Relaxed crystal structures

Ba3SrFeO5 (Cmcm), relaxed in r2SCAN+U:
{"group": "Cmcm", "cell": {"a": 3.805, "b": 50.144, "c": 3.966}, "sites": [["Sr", "4c", 0, 0.4431, 0.25], ["Ba", "4c", 0, 0.111, 0.25], ["Ba", "4c", 0, 0.3334, 0.25], ["Ba", "4c", 0, 0.2221, 0.25], ["Fe", "4c", 0, 0.0209, 0.25], ["O", "4c", 0, 0.9805, 0.25], ["O", "4c", 0, 0.0598, 0.25], ["O", "4c", 0, 0.3914, 0.25], ["O", "4c", 0, 0.1677, 0.25], ["O", "4c", 0, 0.2786, 0.25]]}

BaSr3FeO5 (Cmcm), relaxed in r2SCAN+U:
{"group": "Cmcm", "cell": {"a": 3.732, "b": 48.306, "c": 3.838}, "sites": [["Ba", "4c", 0, 0.4372, 0.25], ["Sr", "4c", 0, 0.119, 0.25], ["Sr", "4c", 0, 0.3286, 0.25], ["Sr", "4c", 0, 0.2238, 0.25], ["Fe", "4c", 0, 0.0229, 0.25], ["O", "4c", 0, 0.9801, 0.25], ["O", "4c", 0, 0.0654, 0.25], ["O", "4c", 0, 0.3806, 0.25], ["O", "4c", 0, 0.1712, 0.25], ["O", "4c", 0, 0.2761, 0.25]]}

Sr4FeO5 (Pmmn), relaxed in r2SCAN+U:
{"group": "Pmmn", "origin": 1, "cell": {"a": 3.59, "b": 3.769, "c": 23.715}, "sites": [["Sr", "2a", 0, 0, 0.8805], ["Sr", "2a", 0, 0, 0.2298], ["Sr", "2a", 0, 0, 0.6624], ["Sr", "2a", 0, 0, 0.4459], ["Fe", "2a", 0, 0, 0.0388], ["O", "2b", 0, 0.5, 0.0329], ["O", "2a", 0, 0, 0.1249], ["O", "2a", 0, 0, 0.7713], ["O", "2a", 0, 0, 0.3379], ["O", "2a", 0, 0, 0.5542]]}

Sr3Fe2O5Br2 (I4/mmm), relaxed in r2SCAN+U:
{"group": "I4/mmm", "cell": {"a": 3.963, "c": 26.131}, "sites": [["Sr", "2b", 0, 0, 0.5], ["Sr", "4e", 0, 0, 0.358], ["Fe", "4e", 0, 0, 0.0719], ["O", "2a", 0, 0, 0], ["O", "8g", 0, 0.5, 0.0816], ["Br", "4e", 0, 0, 0.196]]}
